Relaxed crystal structures

HgZnSe2 (Pna21), relaxed in r2SCAN+rVV10:
{"group": "Pna2_1", "cell": {"a": 7.163, "b": 8.323, "c": 6.829}, "sites": [["Zn", "4a", 0.0789, 0.1257, 0], ["Hg", "4a", 0.0877, 0.6243, 0.003], ["Se", "4a", 0.0678, 0.1112, 0.3577], ["Se", "4a", 0.0962, 0.6386, 0.3917]]}

Hg3Zn3Se4S2 (I-42d), relaxed in r2SCAN+rVV10:
{"group": "I-42d", "cell": {"a": 5.831, "c": 34.317}, "sites": [["Hg", "4a", 0, 0, 0], ["Hg", "8c", 0, 0, 0.3347], ["Zn", "4b", 0, 0, 0.5], ["Zn", "8c", 0, 0, 0.1626], ["S", "8d", 0.2191, 0.25, 0.125], ["Se", "16e", 0.7522, 0.2839, 0.0431]]}

MgHg2ZnSe4 (I-42m), relaxed in r2SCAN+rVV10:
{"group": "I-42m", "cell": {"a": 5.977, "c": 11.851}, "sites": [["Zn", "2a", 0, 0, 0], ["Mg", "2b", 0, 0, 0.5], ["Hg", "4d", 0, 0.5, 0.25], ["Se", "8i", 0.2416, 0.2416, 0.1145]]}

Hg3CdZn4Se8 (P-4), relaxed in r2SCAN+rVV10:
{"group": "P-4", "cell": {"a": 5.91, "c": 11.621}, "sites": [["Cd", "1a", 0, 0, 0], ["Hg", "1d", 0.5, 0.5, 0.5], ["Hg", "2g", 0, 0.5, 0.2491], ["Zn", "1b", 0, 0, 0.5], ["Zn", "1c", 0.5, 0.5, 0], ["Zn", "2g", 0, 0.5, 0.7502], ["Se", "4h", 0.2803, 0.2479, 0.124], ["Se", "4h", 0.7811, 0.7502, 0.6252]]}

Hg9Zn11Se16S4 (I-4), relaxed in r2SCAN+rVV10:
{"group": "I-4", "cell": {"a": 13.019, "c": 11.51}, "sites": [["Zn", "2a", 0, 0, 0], ["Zn", "2b", 0, 0, 0.5], ["Zn", "2c", 0, 0.5, 0.25], ["Hg", "2d", 0, 0.5, 0.75], ["Hg", "8g", 0.4087, 0.8015, -0.0043], ["Hg", "8g", 0.1056, 0.196, 0.2433], ["Zn", "8g", 0.2896, 0.1009, 0.0064], ["Zn", "8g", 0.1948, 0.9068, 0.238], ["S", "8g", 0.1483, 0.0403, 0.1124], ["Se", "8g", 0.5684, 0.8408, 0.1304], ["Se", "8g", 0.9661, 0.6456, 0.1226], ["Se", "8g", 0.3638, 0.4458, 0.1301], ["Se", "8g", 0.758, 0.242, 0.1224]]}

Hg4Zn3BeSe8 (P-4), relaxed in r2SCAN+rVV10:
{"group": "P-4", "cell": {"a": 5.859, "c": 11.443}, "sites": [["Hg", "1a", 0, 0, 0], ["Hg", "1d", 0.5, 0.5, 0.5], ["Hg", "2g", 0, 0.5, 0.2428], ["Zn", "1b", 0, 0, 0.5], ["Be", "1c", 0.5, 0.5, 0], ["Zn", "2g", 0, 0.5, 0.7575], ["Se", "4h", 0.2958, 0.2646, 0.1148], ["Se", "4h", 0.7827, 0.7509, 0.6286]]}

Hg3ZnBeSe5 (P1), relaxed in r2SCAN+rVV10:
{"group": "P1", "cell": {"a": 7.05, "b": 7.181, "c": 5.858, "alpha": 65.92, "beta": 65.52, "gamma": 81.21}, "sites": [["Be", "1a", 0, 0, 0], ["Zn", "1a", 0.3909, 0.1834, 0.214], ["Hg", "1a", 0.8012, 0.3782, 0.4044], ["Hg", "1a", 0.1901, 0.5998, 0.6099], ["Hg", "1a", 0.6065, 0.8149, 0.7847], ["Se", "1a", 0.1111, 0.2538, 0.047], ["Se", "1a", 0.4907, 0.4814, 0.2391], ["Se", "1a", 0.9059, 0.728, 0.3899], ["Se", "1a", 0.2642, 0.9212, 0.6741], ["Se", "1a", 0.7155, 0.0936, 0.8993]]}

Hg4Zn3BeSe8 (C2), relaxed in r2SCAN+rVV10:
{"group": "C2", "cell": {"a": 8.29, "b": 11.435, "c": 8.288, "beta": 89.97}, "sites": [["Hg", "2a", 0, 0, 0], ["Hg", "2b", 0, 0.4967, 0.5], ["Hg", "4c", 0.7537, 0.2486, 0.2572], ["Zn", "2a", 0, 0.4977, 0], ["Be", "2b", 0, 0.0008, 0.5], ["Zn", "4c", 0.251, 0.2494, 0.2568], ["Se", "4c", 0.0172, 0.1179, 0.2809], ["Se", "4c", 0.7806, 0.8838, 0.4842], ["Se", "4c", 0.0145, 0.6237, 0.7657], ["Se", "4c", 0.7665, 0.3708, 0.9845]]}

Hg4Zn3BeSe8 (P1), relaxed in r2SCAN+rVV10:
{"group": "P1", "cell": {"a": 7.065, "b": 8.231, "c": 6.758, "alpha": 90.05, "beta": 90.01, "gamma": 89.93}, "sites": [["Be", "1a", 0.0789, 0.1257, 0], ["Zn", "1a", 0.9263, 0.8808, 0.503], ["Zn", "1a", 0.5806, 0.3687, 0.0025], ["Zn", "1a", 0.424, 0.6275, 0.502], ["Hg", "1a", 0.0888, 0.6251, 0.0034], ["Hg", "1a", 0.9195, 0.3682, 0.5105], ["Hg", "1a", 0.5915, 0.8848, 0.0052], ["Hg", "1a", 0.4046, 0.1277, 0.5085], ["Se", "1a", 0.0689, 0.1107, 0.3326], ["Se", "1a", 0.9439, 0.9049, 0.8653], ["Se", "1a", 0.5721, 0.3883, 0.362], ["Se", "1a", 0.4409, 0.6129, 0.8618], ["Se", "1a", 0.0955, 0.6382, 0.397], ["Se", "1a", 0.9146, 0.3461, 0.9008], ["Se", "1a", 0.5981, 0.8661, 0.3969], ["Se", "1a", 0.3817, 0.1401, 0.8986]]}

Hg4Zn3BeSe8 (P2221), relaxed in r2SCAN+rVV10:
{"group": "P222_1", "cell": {"a": 5.868, "b": 22.909, "c": 5.844}, "sites": [["Hg", "2c", 0, 0.9426, 0.25], ["Be", "2d", 0.5, 0.0568, 0.25], ["Zn", "2c", 0, 0.1797, 0.25], ["Hg", "2d", 0.5, 0.3051, 0.25], ["Hg", "2c", 0, 0.4357, 0.25], ["Zn", "2d", 0.5, 0.5644, 0.25], ["Zn", "2c", 0, 0.6916, 0.25], ["Hg", "2d", 0.5, 0.8235, 0.25], ["Se", "2a", 0.309, 0, 0], ["Se", "2b", 0.2814, 0.5, 0], ["Se", "4e", 0.7381, 0.1144, 0.0498], ["Se", "4e", 0.2173, 0.2426, -0.005], ["Se", "4e", 0.7482, 0.3713, 0.9705]]}
